Relaxed structures from a DFT study of SiCl2 adsorbed on Si/Ti-terminated Ti5Si3(0001)

They can include metastable forms and reference structures, such as a clean host or a free molecule. Learned potentials proposed many of the starting structures, and made any amorphous part.

A slab (Cl2Si37Ti54, net moment 2.1 μB), relaxed in rev-vdW-DF2 with the first 48 atoms held:
93
Lattice="12.894 0 0 -6.447 11.1665 0 0 0 22.5" pbc="T T F"
Si 6.447 0.807 6
Si 2.525 1.458 6
Si 10.369 1.458 6
Ti 0 1.858 6
Ti 4.838 2.793 6
Ti 8.056 2.793 6
Si 0 4.529 6
Si 3.922 5.18 6
Si 8.972 5.18 6
Ti 6.447 5.58 6
Ti -1.609 6.515 6
Ti 1.609 6.515 6
Si 6.447 8.251 6
Si -2.525 8.902 6
Si 2.525 8.902 6
Ti 0 9.303 6
Ti -4.838 10.237 6
Ti 4.838 10.237 6
Ti 4.298 0 7.276
Ti 8.596 0 7.276
Ti -2.149 3.722 7.276
Ti 2.149 3.722 7.276
Ti -4.298 7.444 7.276
Ti 4.298 7.444 7.276
Ti 1.609 0.929 8.552
Ti 11.285 0.929 8.552
Ti 6.447 1.864 8.552
Si 3.922 2.264 8.552
Si 8.972 2.264 8.552
Si 0 2.915 8.552
Ti 4.838 4.651 8.552
Ti 8.056 4.651 8.552
Ti 0 5.586 8.552
Si -2.525 5.987 8.552
Si 2.525 5.987 8.552
Si 6.447 6.637 8.552
Ti -1.609 8.373 8.552
Ti 1.609 8.373 8.552
Ti 6.447 9.308 8.552
Si -3.922 9.709 8.552
Si 3.922 9.709 8.552
Si 0 10.36 8.552
Ti 4.298 0 9.829
Ti 8.596 0 9.829
Ti -2.149 3.722 9.829
Ti 2.149 3.722 9.829
Ti -4.298 7.444 9.829
Ti 4.298 7.444 9.829
Ti -1.575 6.535 11.041
Ti 1.58 6.529 11.04
Ti -0.003 9.27 11.04
Si 6.448 0.761 11.114
Si 2.553 1.474 11.088
Si 10.346 1.468 11.078
Ti 0.001 1.821 11.074
Ti 4.868 2.811 11.085
Ti 8.03 2.809 11.086
Si -0.001 4.495 11.144
Si 3.882 5.204 11.115
Si 9.016 5.205 11.123
Ti 6.448 5.55 11.088
Si 6.445 8.227 11.078
Si -2.556 8.919 11.145
Si 2.553 8.918 11.093
Ti -4.87 10.258 11.073
Ti 4.865 10.253 11.078
Ti 4.281 0.007 12.539
Ti 8.626 0.012 12.531
Ti 2.146 3.704 12.539
Ti 10.744 3.674 12.529
Ti 4.325 7.464 12.531
Ti 8.552 7.465 12.529
Ti 1.637 0.944 13.473
Ti 11.262 0.937 13.47
Ti 6.443 1.854 13.479
Ti 8.051 4.648 13.484
Ti 4.825 4.654 13.481
Si -2.548 5.973 13.538
Ti 1.601 8.368 13.498
Ti 6.442 9.285 13.47
Ti -0.024 5.583 13.622
Si 2.526 6.002 13.588
Ti -1.624 8.354 13.621
Si 0.013 10.353 13.589
Si 3.955 2.284 13.69
Si 8.929 2.281 13.701
Si -0.001 2.86 13.662
Si 6.439 6.591 13.704
Si -3.969 9.735 13.658
Si 3.957 9.729 13.68
Si 0.338 7.64 15.434
Cl 0.006 5.543 16.118
Cl -1.643 8.399 16.119

A slab (Cl2Si37Ti54, net moment 2.6 μB), relaxed in rev-vdW-DF2 with the first 48 atoms held:
93
Lattice="12.894 0 0 -6.447 11.1665 0 0 0 22.5" pbc="T T F"
Si 6.447 0.807 6
Si 2.525 1.458 6
Si 10.369 1.458 6
Ti 0 1.858 6
Ti 4.838 2.793 6
Ti 8.056 2.793 6
Si 0 4.529 6
Si 3.922 5.18 6
Si 8.972 5.18 6
Ti 6.447 5.58 6
Ti -1.609 6.515 6
Ti 1.609 6.515 6
Si 6.447 8.251 6
Si -2.525 8.902 6
Si 2.525 8.902 6
Ti 0 9.303 6
Ti -4.838 10.237 6
Ti 4.838 10.237 6
Ti 4.298 0 7.276
Ti 8.596 0 7.276
Ti -2.149 3.722 7.276
Ti 2.149 3.722 7.276
Ti -4.298 7.444 7.276
Ti 4.298 7.444 7.276
Ti 1.609 0.929 8.552
Ti 11.285 0.929 8.552
Ti 6.447 1.864 8.552
Si 3.922 2.264 8.552
Si 8.972 2.264 8.552
Si 0 2.915 8.552
Ti 4.838 4.651 8.552
Ti 8.056 4.651 8.552
Ti 0 5.586 8.552
Si -2.525 5.987 8.552
Si 2.525 5.987 8.552
Si 6.447 6.637 8.552
Ti -1.609 8.373 8.552
Ti 1.609 8.373 8.552
Ti 6.447 9.308 8.552
Si -3.922 9.709 8.552
Si 3.922 9.709 8.552
Si 0 10.36 8.552
Ti 4.298 0 9.829
Ti 8.596 0 9.829
Ti -2.149 3.722 9.829
Ti 2.149 3.722 9.829
Ti -4.298 7.444 9.829
Ti 4.298 7.444 9.829
Ti -4.866 10.25 11.047
Si 6.451 0.789 11.105
Si 10.336 1.459 11.13
Ti -0.01 1.844 11.101
Ti 4.861 2.812 11.059
Ti 8.038 2.814 11.093
Si 0.018 4.509 11.078
Si 3.883 5.191 11.111
Si 8.969 5.2 11.076
Ti 6.432 5.525 11.07
Ti -1.598 6.514 11.119
Ti 1.583 6.551 11.087
Si -2.562 8.918 11.131
Si 2.571 8.938 11.122
Ti 0.004 9.279 11.09
Ti 4.89 10.252 11.062
Si 2.556 1.481 11.155
Si 6.457 8.191 11.151
Ti -2.158 3.767 12.318
Ti 8.558 0.015 12.549
Ti 4.275 7.41 12.53
Ti -2.095 11.162 12.533
Ti 2.129 3.756 12.55
Ti -4.247 7.369 12.552
Ti 1.569 0.905 13.537
Ti 11.278 0.908 13.55
Ti 6.445 1.891 13.527
Ti 4.832 4.649 13.515
Ti 8.069 4.674 13.532
Ti 0.02 5.6 13.47
Ti -1.566 8.354 13.496
Ti 1.594 8.367 13.485
Ti 6.452 9.326 13.526
Si -3.878 9.679 13.527
Si 3.889 9.682 13.545
Si 3.873 2.239 13.556
Si 9.024 2.27 13.588
Si -0.034 2.95 13.613
Si 6.444 6.685 13.565
Si 2.505 6.004 13.704
Si 0.003 10.334 13.721
Si -2.48 5.977 13.78
Si 10.739 3.677 14.909
Cl 6.426 3.743 15.204
Cl 6.44 11.129 15.241
